Relaxed structures from a DFT study of the aqueous cleavage of the Si-O bond of SiH(OSiH3)2-OSiH3 (a cluster model of hydrogen silsesquioxane) by H3PO4; 3 further explicit waters

They can include metastable forms and fragments. Learned potentials proposed many of the starting structures.

The reactants' complex (19 H, 10 O, 1 P and 4 Si atoms, singlet), relaxed in B3LYP-D4 in a continuum of water:
34
pbc="F F F"
Si 0.701 3.513 0.774
O 1.053 2.025 1.451
Si 0.475 1.095 2.687
O -1.095 0.784 2.44
Si -2.359 0.336 1.479
O 1.361 -0.256 2.725
Si 1.484 -1.891 2.529
O 1.997 -1.029 -2.189
P 1.397 -0.101 -1.198
O 2.511 0.488 -0.256
O 0.697 1.159 -1.821
O 0.361 -0.776 -0.226
O -1.511 -1.916 -1.637
O -1.694 0.648 -2.667
O 0.349 -2.952 -3.272
H 0.703 4.533 1.847
H -0.63 3.461 0.132
H 1.76 3.794 -0.216
H 0.621 1.825 3.949
H -2.336 -1.128 1.268
H -2.285 1.043 0.183
H -3.604 0.717 2.186
H 2.002 -2.447 3.802
H 0.157 -2.479 2.243
H 2.439 -2.193 1.443
H -0.957 -2.422 -2.291
H 2.152 1.091 0.441
H -0.254 1.005 -2.166
H -2.151 -2.536 -1.256
H 0.219 -2.766 -4.215
H -2.35 1.186 -2.197
H -1.816 -0.267 -2.32
H -0.394 -1.267 -0.689
H 1 -2.277 -2.963

The products' complex (19 H, 10 O, 1 P and 4 Si atoms, singlet), relaxed in B3LYP-D4 in a continuum of water:
34
pbc="F F F"
Si -1.98 -2.79 -0.707
O -0.77 -2.415 0.355
Si 0.067 -1.237 1.084
O -0.882 0.038 1.362
Si -1.852 0.997 2.285
O 1.557 2.616 0.581
Si 2.189 2.278 2.073
O 2.425 -1.372 -2.065
P 1.486 -0.308 -1.422
O 2.08 1.052 -1.492
O 0.102 -0.474 -2.116
O 1.294 -0.747 0.087
O 1.709 -3.843 -1.875
O -1.733 1.204 -1.768
O -0.953 3.28 -0.263
H -2.771 -1.579 -1.024
H -1.386 -3.355 -1.939
H -2.847 -3.803 -0.063
H 0.698 -1.747 2.3
H -1.104 2.207 2.687
H -2.274 0.249 3.494
H -3.039 1.369 1.484
H 1.617 1.039 2.655
H 1.848 3.428 2.942
H 3.663 2.12 1.99
H 2.127 -2.346 -1.992
H 1.798 2.032 -0.192
H -0.637 0.249 -1.952
H 1.485 -4.055 -0.954
H 0.889 -4.004 -2.37
H -2.444 0.762 -1.277
H -1.451 1.977 -1.2
H -0.048 3.098 0.089
H -0.862 4.083 -0.797

An intermediate (19 H, 10 O, 1 P and 4 Si atoms, singlet), relaxed in B3LYP-D4 in a continuum of water:
34
pbc="F F F"
Si 2.033 0.938 3.579
O 0.877 0.99 2.428
Si 0.632 0.714 0.746
O -0.597 -0.411 0.966
Si -1.207 -1.038 2.383
O 0.028 2.251 0.439
Si -0.163 3.53 1.488
O -1.347 1.964 -1.872
P -0.799 0.488 -2.052
O -1.873 -0.5 -1.399
O -0.663 0.171 -3.502
O 0.463 0.371 -1.186
O -1.601 -3.192 -2.375
O 0.288 -2.203 -3.809
O 2.118 -1.689 -2.087
H 2.233 2.289 4.161
H 3.325 0.467 3.012
H 1.623 0.012 4.665
H 2.023 0.325 0.473
H -0.151 -1.736 3.15
H -2.238 -2.016 1.962
H -1.839 0.009 3.215
H -1.117 3.208 2.572
H -0.717 4.63 0.663
H 1.137 3.95 2.056
H -0.974 2.342 -1.033
H -1.642 -0.618 -0.44
H 1.077 -2.118 -3.152
H -1.881 -2.33 -2.002
H -2.371 -3.527 -2.862
H -0.442 -2.718 -3.304
H -0.086 -1.251 -3.831
H 1.628 -0.945 -1.666
H 2.222 -2.357 -1.39

A reactant or product on its own (9 H, 6 O, 1 P and 3 Si atoms, singlet), relaxed in B3LYP-D4 in a continuum of water:
19
pbc="F F F"
O -0.154 -1.851 -2.791
P 0.452 -0.821 -1.937
O 1.648 -0.127 -2.699
O -0.519 0.318 -1.414
O 1.033 -1.338 -0.577
Si 0.721 -1.086 1.046
O -0.845 -1.366 1.316
Si -2.412 -0.851 1.172
O 1.123 0.435 1.409
Si 1.215 2.031 0.983
H 2.102 0.593 -2.222
H -1.068 0.762 -2.085
H 1.551 -2.038 1.775
H -2.972 -1.347 -0.104
H -2.459 0.628 1.214
H -3.169 -1.417 2.311
H -0.144 2.617 0.947
H 2.038 2.714 2.005
H 1.856 2.142 -0.348
